Relaxed structures from a DFT study of one impact of a neutral 50 eV Ar atom on a rearranged form of amorphous Si3N4 with F and NH; incident along the normal, on a line that passes 1.77 Å from H 0.7 Å above the top and 1.30 Å from N at the top

They can include metastable forms, forms that only their symmetry keeps from distorting, and reference structures, such as a clean host or a free molecule. Many lattices were held, and may come from another functional. Learned potentials proposed many of the starting structures, and made any amorphous part.

A slab after an impact (10 F, 36 H, 82 N and 62 Si atoms), relaxed in r2SCAN with the first 54 atoms held:
190
Lattice="-10.1355 10.8538 0 -11.3213 -10.8538 0 0 0 22.8" pbc="T T F"
H -9.133 -6.306 2
H -8.54 4.547 2
H -11.556 -6.593 2.169
H -15.703 2.331 2.18
H -4.975 2.331 2.18
H -10.963 4.261 2.169
H -18.052 -3.519 2.398
H -7.324 -3.519 2.398
H -15.069 -2.802 2.417
H -4.34 -2.802 2.417
H -17.973 2.948 2.589
H -7.245 2.948 2.589
H -15.792 -0.397 2.727
H -5.063 -0.397 2.727
H -16.229 4.859 2.786
H -5.5 4.859 2.786
Si -10.314 -6.276 2.898
Si -9.721 4.578 2.898
H -9.366 -2.286 3.009
H -8.773 8.568 3.009
H -11.715 -9.051 3.179
H -11.122 1.802 3.179
N -7.587 -3.935 3.282
N -6.995 6.919 3.282
N -13.239 -4.598 3.483
H -19.083 -0.472 3.474
H -8.355 -0.472 3.474
Si -16.265 1.868 3.478
Si -5.536 1.868 3.478
N -17.746 2.662 3.536
N -7.018 2.662 3.536
N -12.646 6.255 3.483
H -10.863 -1.938 3.608
N -15.983 0.144 3.553
N -5.254 0.144 3.553
H -12.725 0.884 3.606
H -1.996 0.884 3.606
H -10.27 8.916 3.608
N -10.362 -4.662 3.706
Si -14.621 -3.364 3.714
Si -3.893 -3.364 3.714
N -9.769 6.191 3.706
N -13.318 0.096 3.828
N -2.59 0.096 3.828
Si -6.53 -5.104 3.882
Si -9.091 -3.468 3.867
Si -5.938 5.75 3.882
Si -8.498 7.385 3.867
N -11.715 -2.3 4.019
N -11.122 8.554 4.019
N -10.128 -7.307 4.276
N -9.535 3.546 4.276
N -18.792 -0.411 4.433
N -8.064 -0.411 4.433
Si -11.82 -4.002 4.267
Si -11.241 6.838 4.395
Si -11.447 -8.45 4.534
N -15.894 -4.238 4.535
N -5.167 -4.245 4.541
Si -10.861 2.384 4.518
Si -4.028 0.46 4.634
N -3.609 -2.047 4.738
Si -14.775 0.465 4.65
N -12.412 3.231 4.676
Si -12.733 4.943 4.749
N -12.942 -7.534 4.8
Si -8.421 -7.437 4.811
Si -13.33 -5.829 4.806
N -14.234 -2.126 4.8
Si -12.762 -1.197 4.806
N -15.101 2.152 4.81
N -4.35 2.166 4.788
Si -7.838 3.405 4.832
Si -2.034 -1.243 4.916
N -7.419 -6.009 5.121
N -6.93 4.869 5.244
N -8.483 8.074 5.466
N -10.813 -9.723 5.639
N -8.957 -3.045 5.572
Si -18.536 -1.577 5.622
Si -7.874 -1.628 5.637
Si -19.228 0.794 5.616
Si -8.575 0.768 5.623
N -10.29 1.058 5.616
N -11.491 5.606 5.638
N -12.238 -4.877 5.719
Si -13.86 2.989 5.656
Si -3.16 3.033 5.682
N -14.729 -6.112 5.832
N -14.114 4.703 5.855
N -17.024 -2.196 6.041
Si -4.681 -1.8 6.039
N -18.362 2.235 6.05
N -11.462 8.154 5.985
N -6.34 -2.172 6.102
Si -15.352 -1.835 6.074
N -7.699 2.196 6.072
Si -15.579 -4.651 6.214
Si -14.97 6.176 6.191
N -15.02 -0.143 6.27
N -4.336 -0.121 6.267
N -12.432 -0.533 6.422
N -1.743 -0.24 6.395
Si -9.819 8.121 6.58
N -8.214 -0.394 6.838
N -18.764 -0.332 6.812
Si -7.311 -5.832 6.852
N -4.153 -3.216 7.037
Si -10.905 -0.01 7.018
Si -0.215 0.168 6.979
N -13.194 2.107 7.023
Si -6.699 4.988 7.028
H -11.926 8.118 7.039
Si -9.352 -3.869 7.135
N -14.94 -3.192 7.113
N -2.641 2.222 7.146
Si -13.677 0.411 7.179
Si -3.034 0.492 7.209
Si -11.087 5.48 7.24
N -8.94 -5.587 7.327
N -16.93 -4.612 7.299
N -6.207 -4.603 7.27
Si -12.04 -5.227 7.362
N -9.898 6.676 7.489
N -5.934 3.538 7.562
N -9.78 9.488 7.623
N -11.491 -6.85 7.717
Si -17.187 -2.887 7.672
Si -6.576 -2.933 7.7
Si -6.989 2.231 7.703
Si -17.791 2.335 7.727
N -16.783 3.673 7.654
N -10.948 -3.992 7.8
N -10.644 3.889 7.766
N -10.51 -1.416 7.937
Si -11.815 2.594 8.047
Si -12.558 -8.182 8.123
Si -13.08 7.408 8.148
N -8.255 -2.944 8.185
N -7.988 5.121 8.235
N -7.519 7.994 8.201
Si -9.868 -6.687 8.339
N -13.446 -5.092 8.349
Si -7.314 -0.384 8.295
Si -18.051 -0.298 8.337
N -10.917 1.153 8.342
N -12.443 5.879 8.301
N -11.598 -9.619 8.364
N -6.208 0.899 8.403
H -5.378 3.718 8.399
N -17.026 1.056 8.543
H -16.205 3.898 8.458
N -9.153 -8.251 8.612
Si -14.2 -3.604 8.608
N -16.748 -1.433 8.645
Si -8.593 6.702 8.587
Si -11.426 -2.637 8.747
N -6.075 -1.581 8.702
Si -9.144 3.922 8.69
N -3.461 -0.019 8.783
N -14.181 0.157 8.805
N -8.42 2.393 8.765
Si -8.738 9.109 8.956
H -13.471 -5.754 9.123
N -13.054 -2.489 9.119
Si -9.265 -1.792 9.089
Si -5.101 -0.197 9.173
Si -15.84 -0.046 9.177
H -12.424 5.441 9.222
Si -10.122 -9.524 9.313
H -13.368 -1.538 9.334
N -19.423 -0.209 9.425
Si -9.473 1.149 9.369
F -12.541 3.061 9.402
N -8.54 -0.303 9.502
H -13.668 0.636 9.546
F -13.158 -7.78 9.562
F -3.079 -2.725 9.552
H -2.821 0.069 9.567
F -9.97 -5.994 9.783
F -15.293 -3.766 9.762
N -9.17 7.725 9.913
N -10.368 -2.539 10.126
F -9.574 4.467 10.146
H -10.07 7.592 10.365
H -10.185 -3.319 10.746
F -10.554 -9.094 10.779
F -5.155 -0.07 10.758
F -15.835 0.029 10.769
F -10.009 1.554 10.805
